Relaxed structures from a DFT study of atomic Ru adsorbed on Ru(0001) precovered with 7.9 SiF per nm²

They can include metastable forms and reference structures, such as a clean host or a free molecule. Learned potentials proposed many of the starting structures, and made any amorphous part.

A slab (F8Ru65Si8), relaxed in rev-vdW-DF2 with the first 32 atoms held:
81
Lattice="10.8425 0 0 -5.4212 9.3898 0 0 0 22.5" pbc="T T F"
Ru 0 1.565 6
Ru 2.711 1.565 6
Ru 5.421 1.565 6
Ru 8.132 1.565 6
Ru -1.355 3.912 6
Ru 1.355 3.912 6
Ru 4.066 3.912 6
Ru 6.777 3.912 6
Ru -2.711 6.26 6
Ru 0 6.26 6
Ru 2.711 6.26 6
Ru 5.421 6.26 6
Ru -4.066 8.607 6
Ru -1.355 8.607 6
Ru 1.355 8.607 6
Ru 4.066 8.607 6
Ru 1.355 0.783 8.138
Ru 4.066 0.783 8.138
Ru 6.777 0.783 8.138
Ru 9.487 0.783 8.138
Ru 0 3.13 8.138
Ru 2.711 3.13 8.138
Ru 5.421 3.13 8.138
Ru 8.132 3.13 8.138
Ru -1.355 5.477 8.138
Ru 1.355 5.477 8.138
Ru 4.066 5.477 8.138
Ru 6.777 5.477 8.138
Ru -2.711 7.825 8.138
Ru 0 7.825 8.138
Ru 2.711 7.825 8.138
Ru 5.421 7.825 8.138
Ru 0.014 1.558 10.249
Ru 2.716 1.563 10.233
Ru 5.416 1.559 10.248
Ru 1.343 3.926 10.237
Ru 4.089 3.927 10.24
Ru 6.792 3.897 10.25
Ru 2.716 6.253 10.25
Ru 5.425 6.274 10.249
Ru 8.137 1.562 10.27
Ru -1.363 3.896 10.251
Ru -2.707 6.247 10.263
Ru 0.009 6.275 10.252
Ru -4.068 8.593 10.276
Ru -1.346 8.595 10.273
Ru 1.345 8.609 10.271
Ru 4.087 8.609 10.267
Ru 2.712 3.117 12.247
Ru 8.137 3.148 12.333
Ru -1.309 5.443 12.349
Ru -0.002 7.792 12.333
Ru 5.428 7.792 12.333
Ru 1.383 0.739 12.413
Ru 4.04 0.739 12.419
Ru 6.764 0.798 12.439
Ru 9.504 0.801 12.446
Ru -0.038 3.162 12.384
Ru 5.465 3.164 12.384
Ru 6.734 5.442 12.351
Ru 1.321 5.467 12.427
Ru 4.105 5.47 12.426
Ru 2.715 7.86 12.406
Ru -2.709 7.816 12.462
Si -2.713 6.1 14.106
Si 2.713 6.341 14.141
Si 8.135 0.026 14.17
Si 0.126 1.608 14.235
Si 5.297 1.612 14.232
Si -2.697 9.242 14.328
Si 1.072 4.064 14.385
Si 4.346 4.059 14.383
Ru 2.705 2.269 14.476
F 0.281 4.588 15.695
F 5.136 4.585 15.694
F -2.706 5.955 15.689
F 2.712 6.453 15.739
F -0.298 1.404 15.775
F 5.724 1.407 15.771
F 2.71 9.339 15.758
F -2.678 8.738 15.86

A slab (F8Ru65Si8), relaxed in rev-vdW-DF2 with the first 32 atoms held:
81
Lattice="10.8425 0 0 -5.4212 9.3898 0 0 0 22.5" pbc="T T F"
Ru 0 1.565 6
Ru 2.711 1.565 6
Ru 5.421 1.565 6
Ru 8.132 1.565 6
Ru -1.355 3.912 6
Ru 1.355 3.912 6
Ru 4.066 3.912 6
Ru 6.777 3.912 6
Ru -2.711 6.26 6
Ru 0 6.26 6
Ru 2.711 6.26 6
Ru 5.421 6.26 6
Ru -4.066 8.607 6
Ru -1.355 8.607 6
Ru 1.355 8.607 6
Ru 4.066 8.607 6
Ru 1.355 0.783 8.138
Ru 4.066 0.783 8.138
Ru 6.777 0.783 8.138
Ru 9.487 0.783 8.138
Ru 0 3.13 8.138
Ru 2.711 3.13 8.138
Ru 5.421 3.13 8.138
Ru 8.132 3.13 8.138
Ru -1.355 5.477 8.138
Ru 1.355 5.477 8.138
Ru 4.066 5.477 8.138
Ru 6.777 5.477 8.138
Ru -2.711 7.825 8.138
Ru 0 7.825 8.138
Ru 2.711 7.825 8.138
Ru 5.421 7.825 8.138
Ru 0.006 1.571 10.228
Ru 2.718 1.577 10.247
Ru 5.427 1.579 10.235
Ru 8.129 1.567 10.229
Ru -1.348 3.892 10.248
Ru 2.719 6.248 10.235
Ru 4.096 8.594 10.25
Ru 1.376 3.898 10.28
Ru 4.069 3.911 10.277
Ru 6.79 3.905 10.257
Ru -2.7 6.261 10.258
Ru 0.005 6.268 10.277
Ru 5.421 6.277 10.253
Ru -4.069 8.591 10.26
Ru -1.338 8.593 10.274
Ru 1.337 8.598 10.254
Ru 8.185 3.147 12.338
Ru -1.334 5.448 12.344
Ru 0.006 7.795 12.344
Ru 5.454 7.787 12.326
Ru 1.367 0.757 12.381
Ru 4.056 0.777 12.407
Ru 6.783 0.772 12.376
Ru 9.456 0.787 12.369
Ru -0.032 3.144 12.444
Ru 2.751 3.112 12.394
Ru 1.336 5.51 12.423
Ru 6.795 5.537 12.359
Ru 2.724 7.858 12.378
Ru 5.441 3.164 12.453
Ru 4.133 5.481 12.46
Ru -2.701 7.812 12.478
Si 8.112 0.023 14.13
Si -0.052 1.472 14.118
Si 5.433 1.537 14.134
Si 1.362 3.93 14.144
Si 2.727 6.381 14.135
Si 2.693 0.06 14.166
Si 5.327 4.636 14.342
Si -2.251 6.403 14.35
Ru 7.644 4.277 14.431
F 8.115 0.056 15.727
F -0.1 1.387 15.717
F 5.431 1.467 15.735
F 1.373 3.907 15.747
F 2.698 6.521 15.727
F -1.561 6.969 15.705
F 2.647 0.169 15.757
F 4.666 4.54 15.816
